Computed properties of IrRhGa4 (P4/mmm)

IrRhGa4 was built from IrRhSn4 (P4/mmm; itself a constructed crystal) by replacing Sn by Ge, then replacing Ge by Ga.

r2SCAN: meta-GGA DFT (VASP), gave the structure
PBEsol: plane-wave DFT (VASP), relaxed for itself
PET-OMAD-S: machine-learned potential, relaxed for itself

Computing times, on virtual CPUs of a shared AMD EPYC server
Method | k-points | One run
r2SCAN (VASP) | 9×9×7 | not given
r2SCAN (GPAW) | 9×9×7 | 83 s on 6 CPUs
PBEsol (VASP) | 9×9×7 | not given
MS-B86bl (VASP) | 9×9×7 | not given
PET-OMAD-S | n/a | under 1 s on 1 CPU
One run is the wall time to compute the 6-atom cell from scratch, at fixed geometry with those k-points, plus any analysis of its bands, orbitals and charges, which differs between methods.

The density of states is a broadened average over interpolated bands, and can be 20% or more from the value at the Fermi level itself.

The crystal is tetragonal (P4/mmm). Its primitive cell in POSCAR format:
IrRhGa4
1.0
4.1624 0 0
0 4.1624 0
0 0 5.8195
Rh Ga Ir
1 4 1
Direct
0 0 0
0 0.5 0.2486
0 0.5 0.7514
0.5 0 0.2486
0.5 0 0.7514
0.5 0.5 0.5

Property | Method and value
Formation energy (eV/atom) | r2SCAN gives −0.465, PBEsol gives −0.405, PET-OMAD-S gives −0.362
Volume per atom (Å³) | r2SCAN gives 16.80, PBEsol gives 16.66, PET-OMAD-S gives 16.77
Bulk modulus (GPa) | PET-OMAD-S gives 125
Density of states at E_F (states/eV per atom) | r2SCAN gives 0.45, PBEsol gives 0.46

It has no band gap in r2SCAN, and the states at the Fermi level are mainly Ir d, Ga p and Rh d.

At 0 K, PET-OMAD-S finds no imaginary vibration in a supercell of 48 atoms.